Relaxed surfaces of SbO2 (P-1)

Miller indices refer to the conventional cell with roughly a = 7.6 Å, b = 10.0 Å, c = 6.6 Å, alpha = 110.4°, beta = 88.5°, gamma = 66.7°. A slab's termination, or an adsorbate's site, needn't be the most stable one. Unless it was free, the lattice is the bulk crystal's, which may come from another functional.

A (110) slab (64 O and 32 Sb atoms), relaxed in r2SCAN:
96
Lattice="9.6067 0 0 3.9879 12.6219 0 0 0 28.2986" pbc="T T F"
Sb 7.347 2.673 7.18
O 6.244 1.1 7.592
O 6.275 4.015 8.093
O 7.665 8.718 8.051
O 8.273 10.007 8.296
O 8.648 2.186 8.543
Sb 8.824 7.118 8.518
O 10.436 8.239 8.727
Sb 10.724 12.36 8.88
O 4.093 5.189 9.563
O 6.143 11.415 9.591
O 6.789 6.263 9.745
O 8.857 12.412 9.685
Sb 2.759 3.222 9.762
Sb 5.93 4.467 9.941
Sb 4.766 9.363 9.932
O 4.789 2.761 10.226
Sb 7.899 10.628 10.152
O 9.68 0.466 10.364
O 7.019 0.924 10.46
Sb 8.636 2.112 10.508
O 10.26 3.263 10.548
O 11.626 6.686 10.635
O 8.923 7.305 10.569
O 6.766 9.066 10.646
O 12.255 9.503 10.618
O 7.524 3.702 10.699
Sb 10.629 8.36 10.667
O 2.801 1.401 10.869
O 9.605 10.06 10.86
O 4.786 7.672 11.12
Sb 5.616 12.389 11.264
Sb 4.787 1.049 11.373
Sb 3.664 6.021 11.385
O 2.705 4.231 11.534
Sb 6.881 7.178 11.515
O 4.643 10.613 11.542
O 5.44 5.196 11.766
O 7.45 11.688 11.789
Sb 10.35 4.182 12.359
Sb 12.328 10.444 12.444
O 8.841 2.307 12.491
O 10.886 8.602 12.634
O 1.143 0.153 13.067
O 3.218 6.368 13.218
O 1.574 2.888 13.585
O 3.612 9.18 13.662
Sb 9.827 1.572 14.092
Sb 11.913 7.819 14.207
O 8.521 0.211 14.637
O 10.559 6.503 14.714
O 8.915 3.023 15.08
O 10.99 9.238 15.231
O 1.247 0.789 15.664
O 3.292 7.085 15.807
Sb 1.783 5.209 15.939
Sb 3.793 11.569 15.855
O 6.693 4.195 16.533
O 8.67 10.326 16.509
Sb 5.252 2.213 16.783
O 9.428 5.16 16.765
O 11.478 11.401 16.757
Sb 8.469 3.371 16.913
Sb 7.346 8.343 16.926
Sb 10.505 9.624 17.035
O 7.347 1.719 17.179
O 9.332 7.99 17.43
O 6.515 11.953 17.439
Sb 1.504 1.031 17.632
O 4.609 5.69 17.6
O 5.367 0.325 17.653
O 3.21 2.086 17.729
O 10.114 2.705 17.664
O 13.472 12.51 17.681
O 11.479 6.128 17.75
Sb 3.497 7.28 17.791
O 5.114 8.467 17.838
O 12.06 8.926 17.935
O 7.344 6.63 18.073
Sb 8.221 11.385 18.146
Sb 7.367 0.028 18.367
Sb 6.203 4.925 18.357
Sb 9.374 6.169 18.537
O 5.344 3.128 18.553
O 7.264 9.601 18.614
O 8.04 4.203 18.736
O 9.978 10.599 18.708
Sb 5.397 9.653 19.419
O 1.697 1.152 19.572
Sb 3.309 2.274 19.78
O 3.485 7.205 19.756
O 7.848 12.006 20.003
O 4.468 0.673 20.248
O 5.858 5.376 20.205
O 5.889 8.291 20.706
Sb 4.786 6.719 21.118

A (110) slab (32 O and 16 Sb atoms), relaxed in r2SCAN with the first 13 atoms held:
48
Lattice="6.6185 0 0 -2.8942 9.1604 0 0 0 27.7118" pbc="T T F"
Sb -0.231 1.573 11.275
O 1.767 1.191 11.467
Sb 4.216 4.208 11.503
O -0.042 3.508 11.761
Sb -0.429 8.567 12.384
O 1.739 7.716 12.603
O 6.206 1.016 13.097
O 3.419 0.665 13.563
Sb 2.175 8.95 14.149
O 3.826 8.075 14.736
O 1.04 7.724 15.201
O 5.506 1.024 15.696
Sb 1.055 0.173 15.914
Sb 1.9 6.131 7.25
O 3.665 5.397 7.662
O 0.825 4.804 8.181
O 2.175 7.457 8.65
Sb -1.875 6.394 8.954
O 0.445 2.334 9.52
Sb 2.842 1.576 9.804
O -1.333 4.629 9.791
Sb 0.679 4.236 10.042
O 2.583 3.685 10.329
O 3.329 9.008 10.417
O 0.499 8.75 10.527
O 3.638 6.309 10.625
Sb 2.07 7.543 10.649
O 0.813 6.032 10.727
O 4.471 2.192 10.922
O 0.614 5.239 16.543
O -1.141 7.556 16.784
Sb 2.954 4.407 16.98
Sb 0.855 7.153 17.041
O 2.754 6.567 17.336
O -0.205 2.746 17.434
O 0.162 0.033 17.715
Sb 5.207 1.228 17.723
O 1.008 8.939 17.735
O 3.648 2.501 17.894
O 4.677 5.093 17.878
Sb -0.028 4.474 18.295
Sb -2.185 7.085 18.49
O 1.908 4.196 18.662
O 0.096 6.455 18.77
O 5.072 1.315 19.67
Sb 3.522 2.481 19.963
O -0.548 3.928 20.137
O 4.662 4.092 20.4

A (001) slab (32 O and 16 Sb atoms), relaxed in r2SCAN:
48
Lattice="7.5935 0 0 -3.6169 9.2033 0 0 0 25.9073" pbc="T T F"
Sb -2.305 6.846 7.55
O 3.998 5.405 7.745
Sb 0.269 2.964 7.888
O 6.327 1.737 8.018
O 1.755 1.706 8.093
O 4.12 8.305 8.106
O 5.491 3.838 9.5
O 2.506 3.823 9.599
O -2.155 6.6 9.578
Sb 3.987 5.012 9.685
O 4.008 1.259 9.937
Sb 5.834 1.951 9.893
O 0.204 2.693 9.942
Sb 2.162 1.92 10.003
Sb 4.099 8.148 10.054
O 2.875 6.578 10.184
O 1.582 0.124 10.528
O 6.34 0.187 10.546
O 4.196 4.947 11.749
O 5.543 2.397 11.826
O 2.452 2.231 11.919
O 4.269 7.698 12.047
Sb 4.022 1.269 12.597
Sb 2.948 6.337 12.786
Sb 5.551 4.25 13.121
Sb 0.501 0.114 13.31
O 4.231 2.889 13.861
O -1.546 8.356 13.989
O 2.956 8.189 14.081
O 4.304 5.64 14.158
O 5.776 1.197 15.361
O 2.941 1.259 15.38
O 5.624 4.009 15.723
Sb 4.4 2.438 15.854
Sb -1.257 8.667 15.904
O 0.515 0.124 15.97
O 0.701 7.894 15.965
Sb 2.666 8.635 16.014
Sb 4.513 5.575 16.223
O 3.061 3.987 16.329
O -1.6 6.764 16.308
O 3.009 6.748 16.407
O 4.38 2.282 17.802
O -0.849 8.88 17.815
O 2.172 8.85 17.889
Sb 0.637 7.622 18.019
O 4.501 5.181 18.163
Sb 3.211 3.741 18.357

A (010) slab (32 O and 16 Sb atoms), relaxed in r2SCAN:
48
Lattice="6.6185 0 0 0.2089 7.5906 0 0 0 30.9563" pbc="T T F"
O 0.51 7.28 7.14
O 4.06 7.5 7.734
Sb 2.391 6.552 8.271
Sb 5.657 0.032 8.478
O 5.34 1.664 9.38
O 1.109 0.229 9.462
O 5.86 6.048 9.576
O 3.186 6.375 10.307
O 2.896 1.853 10.751
O 5.193 3.873 10.789
Sb 4.858 5.825 11.249
Sb 1.801 0.325 11.33
Sb 4.792 1.955 11.264
Sb 0.854 3.866 11.359
O 4.868 0.085 11.817
O 0.133 2.057 11.772
O 6.52 5.395 12.314
O 3.699 5.395 12.729
O 4.153 2.409 13.056
O 1.58 3.87 13.43
Sb 3.57 3.958 14.006
Sb 0.536 5.296 14.517
O 5.444 4.154 14.746
O 2.832 5.308 15.3
O 3.375 2.842 15.657
O 0.762 3.996 16.21
Sb 5.67 2.853 16.439
Sb 2.636 4.192 16.951
O 4.626 4.28 17.526
O 2.053 5.74 17.9
O 2.507 2.755 18.227
O 6.304 2.755 18.643
O 1.129 0.475 19.139
O 6.073 6.093 19.184
Sb 4.196 0.234 19.626
Sb 5.352 4.284 19.597
Sb 1.348 2.325 19.707
Sb 1.414 6.194 19.692
O 1.013 4.276 20.167
O 3.31 6.297 20.205
O 3.02 1.775 20.649
O 0.346 2.102 21.38
O 4.889 0.33 21.495
O 0.866 6.485 21.576
Sb 0.341 0.527 22.478
Sb 3.816 1.598 22.685
O 2.147 0.65 23.222
O 5.696 0.87 23.816

A (100) slab (32 O and 16 Sb atoms), relaxed in r2SCAN with the first 14 atoms held:
48
Lattice="6.6185 0 0 -3.1031 9.3892 0 0 0 27.1251" pbc="T T F"
Sb -2.454 7.457 11.141
O 2.166 7.855 11.297
O 3.474 5.657 11.745
Sb 4.571 0.337 12.019
Sb 1.112 6.315 12.097
O 2.403 1.067 12.51
O -2.279 8.025 12.977
O 0.549 8.264 13.147
Sb -1.032 9.142 13.979
O 0.49 0.631 14.81
O 3.318 0.87 14.98
O -1.364 7.828 15.447
Sb -0.074 2.58 15.86
Sb 3.087 8.558 15.938
Sb 1.937 2.98 7.217
O 0.272 3.801 7.902
O 3.115 4.237 8.091
O 1.613 1.609 8.564
Sb -0.309 5.915 9.034
Sb -0.695 2.478 9.149
O 4.004 6.524 9.358
O -1.331 4.336 9.799
Sb 3.273 4.745 9.98
O 1.37 5.374 10.142
O 3.611 0.328 10.281
O -2.301 9.179 10.305
Sb 1.978 1.347 10.57
O 3.152 2.958 10.634
O 0.38 2.465 10.769
O -0.53 6.818 10.878
O 4.155 3.288 16.256
O 5.489 1.042 16.606
Sb 3.512 1.481 16.835
O 1.618 2.134 16.989
O 4.557 5.887 17.232
O 0.738 6.517 17.418
Sb -0.966 7.533 17.495
O 0.206 9.126 17.537
O -2.611 8.575 17.635
O -0.288 3.486 17.671
Sb 4.407 4.171 18.083
O 3.785 2.318 18.613
O 2.472 4.545 18.635
Sb 1.28 2.97 18.952
Sb 1.08 6.518 19.372
O -0.695 7.361 19.42
O -1.345 4.575 19.882
O 0.098 4.688 19.866
